Relaxed structures: F-43m BeS(100) on I222 Ag2BaSnS4(001)

4 cells of BeS(100) on 1 of Ag2BaSnS4(001), with [01-1] along [100]; the film is strained by +3.9% and −0.5% in the plane and −1.5% along its normal. The learned potential PET-MAD placed the film on the substrate, for up to three pairs of terminations. DFT then relaxed up to 6 Å on each side of the interface, with the rest of the substrate held and the rest of the film rigid, and the same atoms of each slab alone.

The interface (12 Ag, 6 Ba, 32 Be, 56 S and 6 Sn atoms), relaxed in r2SCAN+rVV10:
112
Lattice="6.8451 0 0 0 7.1502 0 0 0 56" pbc="T T F"
Ag 6.836 0.015 6.629
S 4.918 1.414 6.56
S 1.908 5.763 6.559
Sn 3.416 0.009 7.806
Ba 0.001 3.582 8.069
S 2.076 1.412 9.275
S 4.763 5.752 9.264
Ag 6.844 0.006 9.586
Ag 3.42 3.58 10.396
S 5.463 2.164 10.622
S 1.377 4.994 10.624
Ba 3.423 0 11.98
Sn 0 3.575 11.98
S 1.39 2.184 13.359
S 5.455 4.966 13.359
Ag 3.423 3.575 13.503
Ag 0 0 14.501
S 4.813 1.391 14.646
S 2.032 5.759 14.646
Sn 3.423 0 16.025
Ba 0 3.575 16.025
S 2.032 1.391 17.403
S 4.813 5.759 17.403
Ag 0 0 17.548
Ag 3.423 3.575 18.546
S 5.455 2.184 18.691
S 1.39 4.966 18.691
Ba 3.423 0 20.069
Sn 0 3.575 20.069
S 1.39 2.184 21.448
S 5.455 4.966 21.448
Ag 3.423 3.575 21.593
Ag 0 0 22.59
S 4.813 1.391 22.735
S 2.032 5.759 22.735
Sn 3.423 0 24.114
Ba 0 3.575 24.114
S 4.865 5.782 25.435
S 2.103 1.453 25.496
Ag 6.803 0.195 25.901
Ag 3.394 3.664 26.063
S 1.307 5.04 26.72
S 5.562 2.449 26.95
Ba 3.501 6.978 28.095
Sn 0.213 3.799 28.502
Ag 3.725 3.09 28.747
S 1.619 2.1 29.601
S 5.272 4.801 29.952
S 5.224 1.308 30.218
S 1.883 5.244 30.179
Be 5.23 3.07 31.315
Be 1.83 3.428 31.256
Be 5.255 6.841 31.366
Be 1.764 6.532 31.639
S 3.508 3.234 32.544
S 0.112 3.251 32.549
S 3.531 6.791 32.623
S 0.055 6.809 32.656
Be 0.101 1.5 33.767
Be 3.511 1.477 33.758
Be 0.076 4.983 33.785
Be 3.511 4.984 33.776
S 1.806 1.456 34.99
S 5.225 1.468 34.986
S 1.797 5.015 34.998
S 5.216 5.015 35.001
Be 1.8 3.239 36.168
Be 5.222 3.239 36.168
Be 1.8 6.814 36.168
Be 5.222 6.814 36.168
S 0.088 3.239 37.387
S 3.511 3.239 37.387
S 0.088 6.814 37.387
S 3.511 6.814 37.387
Be 0.088 1.451 38.566
Be 3.511 1.451 38.566
Be 0.088 5.027 38.566
Be 3.511 5.027 38.566
S 1.8 1.451 39.784
S 5.222 1.451 39.784
S 1.8 5.026 39.784
S 5.222 5.026 39.784
Be 1.8 3.239 40.963
Be 5.222 3.239 40.963
Be 1.8 6.814 40.963
Be 5.222 6.814 40.963
S 0.088 3.239 42.182
S 3.511 3.239 42.182
S 0.088 6.814 42.182
S 3.511 6.814 42.182
Be 0.088 1.451 43.36
Be 3.511 1.451 43.36
Be 0.088 5.027 43.36
Be 3.511 5.027 43.36
S 1.799 1.45 44.579
S 5.222 1.451 44.564
S 1.799 5.027 44.564
S 5.222 5.025 44.579
Be 5.221 3.215 45.738
Be 1.799 3.261 45.735
Be 1.799 6.79 45.738
Be 5.221 6.836 45.735
S 0.089 3.236 46.966
S 3.509 3.236 46.967
S 0.086 6.811 46.967
S 3.512 6.811 46.966
Be 0.509 1.448 48.012
Be 3.083 1.447 48.011
Be 3.931 5.024 48.012
Be 6.506 5.022 48.011
S 1.796 1.452 49.438
S 5.219 5.028 49.438

The strained slab of F-43m BeS(100) alone (32 Be and 32 S atoms), relaxed in r2SCAN+rVV10:
64
Lattice="6.8451 0 0 0 7.1502 0 0 0 33.6" pbc="T T F"
S 5.209 1.549 7.116
S 1.786 5.124 7.118
Be 5.21 0.217 8.497
Be 5.21 2.88 8.497
Be 1.787 3.792 8.498
Be 1.787 6.455 8.499
S 0.075 3.337 9.61
S 3.499 3.337 9.61
S 0.075 6.912 9.61
S 3.499 6.911 9.61
Be 0.103 1.549 10.799
Be 3.473 1.549 10.798
Be 0.051 5.124 10.798
Be 3.525 5.124 10.799
S 1.788 1.55 12.028
S 5.21 1.55 12.006
S 1.788 5.126 12.007
S 5.211 5.125 12.028
Be 1.789 3.338 13.189
Be 5.212 3.338 13.189
Be 1.789 6.913 13.189
Be 5.212 6.913 13.189
S 0.078 3.337 14.408
S 3.5 3.337 14.408
S 0.078 6.913 14.408
S 3.5 6.913 14.408
Be 0.078 1.55 15.586
Be 3.5 1.55 15.586
Be 0.078 5.125 15.586
Be 3.5 5.125 15.586
S 1.789 1.55 16.805
S 5.212 1.55 16.805
S 1.789 5.125 16.805
S 5.212 5.125 16.805
Be 1.789 3.338 17.983
Be 5.212 3.338 17.983
Be 1.789 6.913 17.983
Be 5.212 6.913 17.983
S 0.078 3.337 19.202
S 3.5 3.337 19.202
S 0.078 6.913 19.202
S 3.5 6.913 19.202
Be 0.078 1.55 20.381
Be 3.5 1.55 20.381
Be 0.078 5.125 20.381
Be 3.5 5.125 20.381
S 1.789 1.548 21.599
S 5.211 1.55 21.585
S 1.789 5.125 21.585
S 5.211 5.124 21.599
Be 5.211 3.314 22.758
Be 1.788 3.36 22.756
Be 1.788 6.889 22.758
Be 5.211 6.935 22.756
S 0.079 3.335 23.987
S 3.498 3.335 23.987
S 0.076 6.91 23.987
S 3.501 6.91 23.987
Be 0.498 1.547 25.033
Be 3.073 1.546 25.031
Be 3.921 5.122 25.033
Be 6.495 5.121 25.031
S 1.786 1.551 26.459
S 5.208 5.126 26.459

The interface (12 Ag, 6 Ba, 32 Be, 56 S and 6 Sn atoms), relaxed in r2SCAN+rVV10:
112
Lattice="6.8451 0 0 0 7.1502 0 0 0 56" pbc="T T F"
S 4.918 1.414 6.822
S 1.908 5.763 6.821
Ag 6.836 0.015 6.89
Sn 3.416 0.009 8.067
Ba 0.001 3.582 8.33
S 2.076 1.412 9.537
S 4.763 5.752 9.525
Ag 6.844 0.006 9.847
Ag 3.42 3.58 10.657
S 5.463 2.164 10.883
S 1.377 4.994 10.885
Ba 3.423 0 12.241
Sn 0 3.575 12.241
S 1.39 2.184 13.62
S 5.455 4.966 13.62
Ag 3.423 3.575 13.764
Ag 0 0 14.762
S 4.813 1.391 14.907
S 2.032 5.759 14.907
Sn 3.423 0 16.286
Ba 0 3.575 16.286
S 2.032 1.391 17.665
S 4.813 5.759 17.665
Ag 0 0 17.809
Ag 3.423 3.575 18.807
S 5.455 2.184 18.952
S 1.39 4.966 18.952
Ba 3.423 0 20.33
Sn 0 3.575 20.33
S 1.39 2.184 21.709
S 5.455 4.966 21.709
Ag 3.423 3.575 21.854
Ag 0 0 22.852
S 4.813 1.391 22.996
S 2.032 5.759 22.996
Sn 3.423 0 24.375
Ba 0 3.575 24.375
S 2.049 1.4 25.758
S 4.812 5.762 25.753
Ag 6.831 0.035 25.922
Ag 3.446 3.544 26.872
S 1.393 4.968 26.991
S 5.485 2.159 27.176
Ba 3.35 7.045 28.418
Sn 0.061 3.617 28.465
S 1.648 2.192 29.564
S 5.452 5.161 29.601
Ag 3.743 3.48 29.875
Be 1.645 2.598 31.617
Be 5.437 5.979 31.58
S 3.57 6.314 32.122
S 3.491 2.719 32.324
S 0.309 6.359 32.335
S 6.742 2.791 32.377
Be 3.554 0.887 33.462
Be 0.088 0.961 33.516
Be 3.518 4.55 33.464
Be 0.125 4.563 33.525
S 5.226 0.947 34.725
S 1.837 0.952 34.708
S 1.838 4.55 34.723
S 5.223 4.556 34.715
Be 1.831 2.745 35.885
Be 5.232 2.753 35.886
Be 1.821 6.331 35.895
Be 5.232 6.323 35.899
S 0.106 2.752 37.115
S 3.529 2.752 37.115
S 0.106 6.327 37.115
S 3.529 6.327 37.115
Be 0.106 0.964 38.293
Be 3.529 0.964 38.293
Be 0.106 4.539 38.293
Be 3.529 4.539 38.293
S 1.818 0.964 39.512
S 5.24 0.964 39.512
S 1.818 4.539 39.512
S 5.24 4.539 39.512
Be 1.818 2.752 40.69
Be 5.24 2.752 40.69
Be 1.818 6.327 40.69
Be 5.24 6.327 40.69
S 0.106 2.752 41.909
S 3.529 2.752 41.909
S 0.106 6.327 41.909
S 3.529 6.327 41.909
Be 0.106 0.964 43.087
Be 3.529 0.964 43.087
Be 0.106 4.539 43.087
Be 3.529 4.539 43.087
S 1.818 0.964 44.306
S 5.24 0.964 44.306
S 1.818 4.539 44.306
S 5.24 4.539 44.306
Be 1.816 2.752 45.469
Be 5.238 2.751 45.46
Be 1.815 6.327 45.46
Be 5.239 6.327 45.469
S 0.098 2.749 46.684
S 3.532 2.749 46.683
S 0.11 6.324 46.683
S 3.521 6.324 46.684
Be 0.107 0.959 47.872
Be 3.527 0.963 47.875
Be 0.105 4.538 47.875
Be 3.529 4.534 47.872
S 5.241 0.867 49.121
S 1.815 1.062 49.123
S 1.818 4.442 49.121
S 5.237 4.637 49.123
Be 5.247 2.752 49.174
Be 1.824 6.327 49.174

The strained slab of F-43m BeS(100) alone (32 Be and 32 S atoms), relaxed in r2SCAN+rVV10:
64
Lattice="6.8451 0 0 0 7.1502 0 0 0 30.24" pbc="T T F"
Be 1.806 2.747 6.53
Be 5.228 6.322 6.531
S 3.657 2.747 6.752
S 6.799 2.747 6.752
S 0.234 6.322 6.754
S 3.376 6.322 6.754
Be 0.094 0.96 7.972
Be 3.517 0.96 7.972
Be 0.094 4.535 7.973
Be 3.517 4.535 7.973
S 1.806 0.964 9.209
S 5.228 0.955 9.208
S 1.806 4.53 9.208
S 5.228 4.539 9.209
Be 1.806 2.747 10.381
Be 5.229 2.747 10.377
Be 1.806 6.322 10.377
Be 5.229 6.322 10.381
S 0.095 2.746 11.6
S 3.518 2.746 11.6
S 0.095 6.322 11.6
S 3.518 6.322 11.6
Be 0.095 0.959 12.778
Be 3.518 0.959 12.778
Be 0.095 4.534 12.778
Be 3.518 4.534 12.778
S 1.806 0.959 13.997
S 5.229 0.959 13.997
S 1.806 4.534 13.997
S 5.229 4.534 13.997
Be 1.806 2.747 15.175
Be 5.229 2.747 15.175
Be 1.806 6.322 15.175
Be 5.229 6.322 15.175
S 0.095 2.746 16.394
S 3.518 2.746 16.394
S 0.095 6.322 16.394
S 3.518 6.322 16.394
Be 0.095 0.959 17.573
Be 3.518 0.959 17.573
Be 0.095 4.534 17.573
Be 3.518 4.534 17.573
S 1.806 0.959 18.792
S 5.229 0.959 18.792
S 1.806 4.534 18.792
S 5.229 4.534 18.792
Be 5.226 2.746 19.945
Be 1.804 6.321 19.945
Be 1.805 2.747 19.954
Be 5.228 6.322 19.954
S 0.087 2.744 21.169
S 3.521 2.744 21.169
S 0.098 6.319 21.169
S 3.51 6.319 21.169
Be 0.096 0.954 22.357
Be 3.516 0.958 22.36
Be 0.093 4.533 22.36
Be 3.518 4.529 22.357
S 5.229 0.862 23.606
S 1.803 1.057 23.608
S 1.807 4.437 23.606
S 5.226 4.632 23.608
Be 5.236 2.747 23.659
Be 1.813 6.322 23.659
